Relaxed surfaces of KCoO2 (P4/nmm)

Miller indices refer to the conventional cell with roughly a = 3.8 Å, c = 7.9 Å. A slab's termination, or an adsorbate's site, needn't be the most stable one. Unless it was free, the lattice is the bulk crystal's, which may come from another functional.

A (001) slab (8 Co, 8 K and 16 O atoms), relaxed in r2SCAN:
32
Lattice="5.352 0 0 0 5.3596 0 0 0 28.8672" pbc="T T F"
K 4.014 0 7.782
K 1.338 2.68 7.782
O 1.338 0 8.034
O 4.014 2.68 8.034
Co 1.338 0 9.765
Co 4.014 2.68 9.765
O 0 1.34 10.481
O 2.676 1.34 10.481
O 0 4.02 10.481
O 2.676 4.02 10.481
Co 4.014 0 11.2
Co 1.338 2.68 11.2
O 4.014 0 12.931
O 1.338 2.68 12.931
K 1.338 0 13.185
K 4.014 2.68 13.185
K 4.014 0 15.683
K 1.338 2.68 15.683
O 1.338 0 15.936
O 4.014 2.68 15.936
Co 1.338 0 17.668
Co 4.014 2.68 17.668
O 0 1.34 18.386
O 2.676 1.34 18.386
O 0 4.02 18.386
O 2.676 4.02 18.386
Co 4.014 0 19.103
Co 1.338 2.68 19.103
O 4.014 0 20.833
O 1.338 2.68 20.833
K 1.338 0 21.085
K 4.014 2.68 21.085
